Relaxed crystal structures

Pt4Ge3Te5 (P1), no spin, relaxed in r2SCAN+rVV10:
{"group": "P1", "cell": {"a": 6.366, "b": 6.399, "c": 6.358, "alpha": 90.83, "beta": 90.74, "gamma": 90.87}, "sites": [["Pt", "1a", 0.985, 0.2695, 0], ["Pt", "1a", 0.0013, 0.7282, 0.5014], ["Pt", "1a", 0.4883, 0.7262, -0.0199], ["Pt", "1a", 0.523, 0.2543, 0.5024], ["Te", "1a", 0.6324, 0.8715, 0.6215], ["Te", "1a", 0.3778, 0.126, 0.1101], ["Te", "1a", 0.1241, 0.1318, 0.6188], ["Te", "1a", 0.879, 0.8657, 0.1108], ["Te", "1a", 0.3678, 0.6071, 0.3575], ["Ge", "1a", 0.6286, 0.3743, 0.8703], ["Ge", "1a", 0.8773, 0.371, 0.3701], ["Ge", "1a", 0.1174, 0.6139, 0.8652]]}

Ga2GeTe2 (P-3m1), relaxed in r2SCAN+rVV10:
{"group": "P-3m1", "cell": {"a": 4.062, "c": 20.117}, "sites": [["Ge", "2d", "1/3", "2/3", 0.0197], ["Ga", "2d", "1/3", "2/3", 0.1403], ["Te", "2c", 0, 0, 0.2027], ["Te", "2d", "1/3", "2/3", 0.3774], ["Ga", "2c", 0, 0, 0.44]]}

Ga4GeSiTe4 (P3m1), relaxed in r2SCAN+rVV10:
{"group": "P3m1", "cell": {"a": 4.039, "c": 20.086}, "sites": [["Ge", "1b", "1/3", "2/3", 0.0175], ["Si", "1c", "2/3", "1/3", 0.9804], ["Ga", "1b", "1/3", "2/3", 0.1385], ["Ga", "1c", "2/3", "1/3", 0.8616], ["Te", "1a", 0, 0, 0.2015], ["Te", "1a", 0, 0, 0.7987], ["Te", "1b", "1/3", "2/3", 0.3768], ["Te", "1c", "2/3", "1/3", 0.6234], ["Ga", "1a", 0, 0, 0.44], ["Ga", "1a", 0, 0, 0.5602]]}

Ga2SnGeTe2 (R3m), relaxed in r2SCAN+rVV10:
{"group": "R3m", "cell": {"a": 4.176, "c": 35.596}, "sites": [["Ge", "3a", 0, 0, 0.681], ["Sn", "3a", 0, 0, 0.3213], ["Ga", "3a", 0, 0, 0.7489], ["Ga", "3a", 0, 0, 0.2478], ["Te", "3a", 0, 0, 0.116], ["Te", "3a", 0, 0, 0.8804]]}

Ga2GeTe2 (P3m1), relaxed in r2SCAN+rVV10:
{"group": "P3m1", "cell": {"a": 4.059, "c": 20.164}, "sites": [["Ge", "1b", "1/3", "2/3", 0.0197], ["Ge", "1c", "2/3", "1/3", 0.9804], ["Ga", "1b", "1/3", "2/3", 0.14], ["Ga", "1c", "2/3", "1/3", 0.8601], ["Te", "1a", 0, 0, 0.2023], ["Te", "1a", 0, 0, 0.7979], ["Te", "1b", "1/3", "2/3", 0.3774], ["Te", "1b", "1/3", "2/3", 0.623], ["Ga", "1a", 0, 0, 0.44], ["Ga", "1a", 0, 0, 0.5603]]}

Ga2GeTe2 (P-3m1), relaxed in r2SCAN+rVV10:
{"group": "P-3m1", "cell": {"a": 4.057, "c": 40.377}, "sites": [["Ge", "2c", 0, 0, 0.0304], ["Ge", "2d", "1/3", "2/3", 0.05], ["Ga", "2d", "1/3", "2/3", 0.1101], ["Te", "2d", "2/3", "1/3", 0.1413], ["Te", "2d", "1/3", "2/3", 0.2288], ["Ga", "2d", "2/3", "1/3", 0.2601], ["Ga", "2d", "2/3", "1/3", 0.3202], ["Te", "2d", "1/3", "2/3", 0.3515], ["Te", "2d", "2/3", "1/3", 0.4389], ["Ga", "2c", 0, 0, 0.4701]]}
